Relaxed structures from a DFT study of these cases:
- the reaction La* + HCOOH(g) → La(HCOO)* + H* (on O) at a top La atom (originally bonded to 6 O) on bare hexagonal La2O3(0001)
- a top La atom (originally bonded to 6 O) carrying 1 HCOO (the surface has 1 H on its O atoms) on bare hexagonal La2O3(0001)

They can include metastable forms and reference structures, such as a clean host or a free molecule. Learned potentials proposed many of the starting structures, and made any amorphous part.

A slab (CH2La36O56), relaxed in r2SCAN+rVV10 with the first 45 atoms held:
95
Lattice="11.7859 0 0 -5.893 10.2069 0 0 0 30" pbc="T T F"
O 1.963 1.134 6
O 5.891 1.134 6
O 9.82 1.134 6
O -0.001 4.536 6
O 3.927 4.536 6
O 7.856 4.536 6
O -1.966 7.938 6
O 1.963 7.938 6
O 5.891 7.938 6
La -0.001 2.267 6.603
La 3.928 2.267 6.603
La 7.856 2.267 6.603
La -1.965 5.67 6.603
La 1.963 5.67 6.603
La 5.892 5.67 6.603
La -3.93 9.072 6.603
La -0.001 9.072 6.603
La 3.928 9.072 6.603
O 3.926 0 8.106
O 7.855 0 8.106
O 11.784 0 8.106
O 1.962 3.402 8.106
O 5.891 3.402 8.106
O 9.819 3.402 8.106
O -0.002 6.805 8.106
O 3.926 6.805 8.106
O 7.855 6.805 8.106
La 1.96 1.131 9.585
La 5.888 1.131 9.585
La 9.817 1.131 9.585
La -0.005 4.533 9.585
La 3.924 4.533 9.585
La 7.853 4.533 9.585
La -1.969 7.936 9.585
La 1.96 7.936 9.585
La 5.888 7.936 9.585
O -0.004 2.265 10.241
O 3.924 2.265 10.241
O 7.853 2.265 10.241
O -1.968 5.668 10.241
O 1.96 5.668 10.241
O 5.889 5.668 10.241
O -3.933 9.07 10.241
O -0.004 9.07 10.241
O 3.924 9.07 10.241
O 1.954 1.071 11.965
O 9.796 1.149 12.023
O -1.99 7.944 11.995
O 5.921 7.96 11.972
O 5.924 1.142 12.058
O 7.864 4.529 12.067
O -0.01 4.551 12.103
O 3.905 4.553 12.095
O 1.953 7.906 12.073
La 0.026 2.24 12.685
La 3.887 2.238 12.699
La 7.866 2.266 12.669
La -1.974 5.711 12.701
La 1.951 5.661 12.747
La 5.889 5.717 12.678
La -3.928 9.061 12.677
La -0.023 9.063 12.69
La 3.941 9.067 12.696
O 1.946 2.971 14.101
O 3.978 0.029 14.189
O 9.853 3.341 14.247
O 7.777 6.841 14.156
O -0.203 7.011 14.182
O 4.211 7.055 14.214
O 5.825 3.457 14.251
O 2.076 10.101 14.284
O 5.765 10.203 14.257
O 1.995 5.55 15.226
La 5.87 1.134 15.706
La 1.959 1.185 15.74
La 9.827 1.222 15.662
La -0.09 4.532 15.701
La 4.048 4.528 15.695
La 7.831 4.524 15.653
La 1.864 7.888 15.674
La 5.968 7.903 15.68
La -1.934 7.962 15.737
O -2.041 5.667 16.21
O 7.843 2.268 16.274
O -3.908 9.092 16.272
O -0.029 2.315 16.395
O 3.948 2.305 16.389
O 5.95 5.67 16.358
O 0.021 9.112 16.353
O 3.927 9.131 16.705
H 3.847 8.871 17.63
O 0.711 6.098 17.655
O 2.886 6.593 17.752
C 1.844 6.045 18.201
H 1.933 5.47 19.143

A slab (CH2La36O56), relaxed in r2SCAN+rVV10 with the first 45 atoms held:
95
Lattice="11.7859 0 0 -5.893 10.2069 0 0 0 30" pbc="T T F"
O 1.963 1.134 6
O 5.891 1.134 6
O 9.82 1.134 6
O -0.001 4.536 6
O 3.927 4.536 6
O 7.856 4.536 6
O -1.966 7.938 6
O 1.963 7.938 6
O 5.891 7.938 6
La -0.001 2.267 6.603
La 3.928 2.267 6.603
La 7.856 2.267 6.603
La -1.965 5.67 6.603
La 1.963 5.67 6.603
La 5.892 5.67 6.603
La -3.93 9.072 6.603
La -0.001 9.072 6.603
La 3.928 9.072 6.603
O 3.926 0 8.106
O 7.855 0 8.106
O 11.784 0 8.106
O 1.962 3.402 8.106
O 5.891 3.402 8.106
O 9.819 3.402 8.106
O -0.002 6.805 8.106
O 3.926 6.805 8.106
O 7.855 6.805 8.106
La 1.96 1.131 9.585
La 5.888 1.131 9.585
La 9.817 1.131 9.585
La -0.005 4.533 9.585
La 3.924 4.533 9.585
La 7.853 4.533 9.585
La -1.969 7.936 9.585
La 1.96 7.936 9.585
La 5.888 7.936 9.585
O -0.004 2.265 10.241
O 3.924 2.265 10.241
O 7.853 2.265 10.241
O -1.968 5.668 10.241
O 1.96 5.668 10.241
O 5.889 5.668 10.241
O -3.933 9.07 10.241
O -0.004 9.07 10.241
O 3.924 9.07 10.241
O 1.953 1.071 11.965
O 9.796 1.149 12.022
O -1.99 7.944 11.995
O 5.921 7.96 11.971
O 5.924 1.141 12.057
O 7.863 4.528 12.066
O -0.01 4.551 12.102
O 3.905 4.554 12.095
O 1.952 7.906 12.073
La 0.026 2.241 12.686
La 3.887 2.239 12.699
La 7.866 2.266 12.669
La -1.974 5.711 12.701
La 1.951 5.661 12.747
La 5.889 5.717 12.678
La -3.928 9.061 12.677
La -0.023 9.063 12.689
La 3.941 9.068 12.696
O 1.947 2.972 14.101
O 3.977 0.029 14.189
O 9.853 3.341 14.247
O 7.777 6.841 14.156
O -0.204 7.011 14.182
O 4.211 7.055 14.214
O 5.825 3.457 14.25
O 2.076 10.102 14.283
O 5.765 10.203 14.257
O 1.996 5.55 15.227
La 5.87 1.134 15.706
La 1.959 1.184 15.739
La 9.827 1.222 15.662
La -0.089 4.532 15.701
La 4.047 4.527 15.695
La 7.831 4.524 15.653
La 1.864 7.888 15.674
La 5.968 7.903 15.68
La -1.934 7.962 15.737
O -2.041 5.667 16.21
O 7.843 2.268 16.275
O -3.908 9.091 16.273
O -0.029 2.315 16.395
O 3.948 2.305 16.389
O 5.949 5.669 16.358
O 0.021 9.112 16.352
O 3.927 9.132 16.704
H 3.847 8.87 17.629
O 0.709 6.1 17.654
O 2.883 6.6 17.756
C 1.841 6.053 18.204
H 1.928 5.484 19.15

A slab (CH2La36O56), relaxed in r2SCAN+rVV10 with the first 45 atoms held:
95
Lattice="11.7859 0 0 -5.893 10.2069 0 0 0 30" pbc="T T F"
O 1.963 1.134 6
O 5.891 1.134 6
O 9.82 1.134 6
O -0.001 4.536 6
O 3.927 4.536 6
O 7.856 4.536 6
O -1.966 7.938 6
O 1.963 7.938 6
O 5.891 7.938 6
La -0.001 2.267 6.603
La 3.928 2.267 6.603
La 7.856 2.267 6.603
La -1.965 5.67 6.603
La 1.963 5.67 6.603
La 5.892 5.67 6.603
La -3.93 9.072 6.603
La -0.001 9.072 6.603
La 3.928 9.072 6.603
O 3.926 0 8.106
O 7.855 0 8.106
O 11.784 0 8.106
O 1.962 3.402 8.106
O 5.891 3.402 8.106
O 9.819 3.402 8.106
O -0.002 6.805 8.106
O 3.926 6.805 8.106
O 7.855 6.805 8.106
La 1.96 1.131 9.585
La 5.888 1.131 9.585
La 9.817 1.131 9.585
La -0.005 4.533 9.585
La 3.924 4.533 9.585
La 7.853 4.533 9.585
La -1.969 7.936 9.585
La 1.96 7.936 9.585
La 5.888 7.936 9.585
O -0.004 2.265 10.241
O 3.924 2.265 10.241
O 7.853 2.265 10.241
O -1.968 5.668 10.241
O 1.96 5.668 10.241
O 5.889 5.668 10.241
O -3.933 9.07 10.241
O -0.004 9.07 10.241
O 3.924 9.07 10.241
O 1.964 1.108 11.996
O 7.848 4.506 12.022
O -2.004 7.951 11.972
O 5.944 7.96 11.966
O 5.887 1.142 12.067
O 9.79 1.157 12.058
O 0.025 4.542 12.073
O 3.912 4.52 12.103
O 1.952 7.91 12.097
La 3.889 2.239 12.702
La 0.01 2.253 12.69
La 7.844 2.276 12.669
La -1.975 5.682 12.696
La 1.97 5.663 12.747
La 5.895 5.707 12.685
La -0.047 9.046 12.678
La -3.927 9.078 12.677
La 3.967 9.052 12.699
O 4.301 7.004 14.102
O 11.728 0.027 14.187
O 1.878 3.124 14.181
O 5.922 3.461 14.247
O -0.367 6.921 14.215
O -1.964 10.119 14.157
O -1.938 3.552 14.284
O 7.916 6.695 14.257
O 1.943 10.124 14.252
O 2.044 5.757 15.227
La 1.918 1.148 15.737
La 5.906 1.117 15.654
La 9.822 1.115 15.707
La 0.087 4.475 15.673
La 3.968 4.461 15.7
La 7.769 4.497 15.662
La 5.842 7.91 15.738
La -1.979 8.019 15.68
La 1.904 8.046 15.694
O 3.961 2.204 16.209
O 7.855 2.256 16.276
O -3.964 9.08 16.27
O -0.053 2.265 16.352
O 5.858 5.622 16.395
O -0.035 9.121 16.357
O 3.878 9.071 16.389
O -2.022 5.641 16.705
H -1.757 5.699 17.631
O 2.209 4.366 17.652
O 0.696 6.006 17.753
C 1.69 5.374 18.2
H 2.147 5.738 19.141

A slab (CH2La36O56), relaxed in r2SCAN+rVV10 with the first 45 atoms held:
95
Lattice="11.7859 0 0 -5.893 10.2069 0 0 0 30" pbc="T T F"
O 1.963 1.134 6
O 5.891 1.134 6
O 9.82 1.134 6
O -0.001 4.536 6
O 3.927 4.536 6
O 7.856 4.536 6
O -1.966 7.938 6
O 1.963 7.938 6
O 5.891 7.938 6
La -0.001 2.267 6.603
La 3.928 2.267 6.603
La 7.856 2.267 6.603
La -1.965 5.67 6.603
La 1.963 5.67 6.603
La 5.892 5.67 6.603
La -3.93 9.072 6.603
La -0.001 9.072 6.603
La 3.928 9.072 6.603
O 3.926 0 8.106
O 7.855 0 8.106
O 11.784 0 8.106
O 1.962 3.402 8.106
O 5.891 3.402 8.106
O 9.819 3.402 8.106
O -0.002 6.805 8.106
O 3.926 6.805 8.106
O 7.855 6.805 8.106
La 1.96 1.131 9.585
La 5.888 1.131 9.585
La 9.817 1.131 9.585
La -0.005 4.533 9.585
La 3.924 4.533 9.585
La 7.853 4.533 9.585
La -1.969 7.936 9.585
La 1.96 7.936 9.585
La 5.888 7.936 9.585
O -0.004 2.265 10.241
O 3.924 2.265 10.241
O 7.853 2.265 10.241
O -1.968 5.668 10.241
O 1.96 5.668 10.241
O 5.889 5.668 10.241
O -3.933 9.07 10.241
O -0.004 9.07 10.241
O 3.924 9.07 10.241
O 1.95 1.091 11.963
O 9.798 1.131 12.011
O 7.87 4.507 12.046
O -1.976 7.954 11.999
O 5.924 7.973 11.97
O 5.897 1.124 12.062
O 3.893 4.542 12.11
O 0.019 4.559 12.077
O 1.942 7.921 12.096
La 3.875 2.232 12.665
La 0.004 2.252 12.689
La 7.866 2.253 12.665
La -1.972 5.696 12.687
La 5.904 5.719 12.682
La -3.924 9.066 12.678
La -0.033 9.057 12.709
La 3.947 9.055 12.688
La 1.957 5.678 12.766
O 3.836 0.065 14.146
O 7.843 6.777 14.146
O 4.235 6.968 14.101
O 7.939 0.016 14.224
O 1.883 3.042 14.175
O 5.86 3.425 14.226
O -0.227 6.869 14.171
O 11.724 0.09 14.254
O -1.861 3.331 14.267
O 2.065 5.644 15.417
La 5.888 1.185 15.642
La 4.045 4.468 15.602
La 2.035 1.089 15.663
La 9.737 1.068 15.663
La 7.844 4.532 15.682
La -0.048 4.629 15.667
La -1.963 7.905 15.738
La 5.852 7.923 15.719
La 1.899 7.983 15.738
O -0.044 9.177 16.144
O 3.944 2.266 16.339
O 7.849 2.267 16.296
O -2.03 5.643 16.29
O -3.929 9.043 16.267
O 5.891 5.648 16.354
O 3.868 9.051 16.378
O -0.027 2.218 16.675
H 0.061 2.502 17.594
O 0.65 6.769 17.633
O 0.609 4.592 18.12
C 0.767 5.798 18.428
H 1.03 6.028 19.477
